Relaxed crystal structures

Sc6Rh7Ga16 (Fm-3m), relaxed in r2SCAN:
{"group": "Fm-3m", "cell": {"a": 12.322}, "sites": [["Sc", "24e", 0.2846, 0, 0], ["Rh", "4a", 0, 0, 0], ["Rh", "24d", 0, 0.25, 0.25], ["Ga", "32f", 0.1236, 0.1236, 0.1236], ["Ga", "32f", 0.3429, 0.3429, 0.3429]]}

SrRh2Ga2 (Fddd), relaxed in r2SCAN:
{"group": "Fddd", "origin": 2, "cell": {"a": 5.785, "b": 10.507, "c": 13.393}, "sites": [["Sr", "8a", 0.125, 0.125, 0.125], ["Rh", "16g", 0.125, 0.125, 0.5082], ["Ga", "16f", 0.125, 0.4448, 0.125]]}

SrRh2Ga2 (Fddd), relaxed in PBEsol:
{"group": "Fddd", "origin": 2, "cell": {"a": 5.685, "b": 10.432, "c": 13.409}, "sites": [["Sr", "8a", 0.125, 0.125, 0.125], ["Rh", "16g", 0.125, 0.125, 0.51], ["Ga", "16f", 0.125, 0.4423, 0.125]]}

CeRhGa (Pnma), relaxed in r2SCAN:
{"group": "Pnma", "cell": {"a": 7.395, "b": 4.652, "c": 6.929}, "sites": [["Ce", "4c", 0.03, 0.25, 0.181], ["Rh", "4c", 0.3506, 0.25, 0.9377], ["Ga", "4c", 0.1904, 0.25, 0.6116]]}

ThRhGa (P-62m), relaxed in r2SCAN:
{"group": "P-62m", "cell": {"a": 7.183, "c": 4.092}, "sites": [["Th", "3f", 0.4154, 0, 0], ["Rh", "1a", 0, 0, 0], ["Rh", "2d", "1/3", "2/3", 0.5], ["Ga", "3g", 0.7664, 0, 0.5]]}
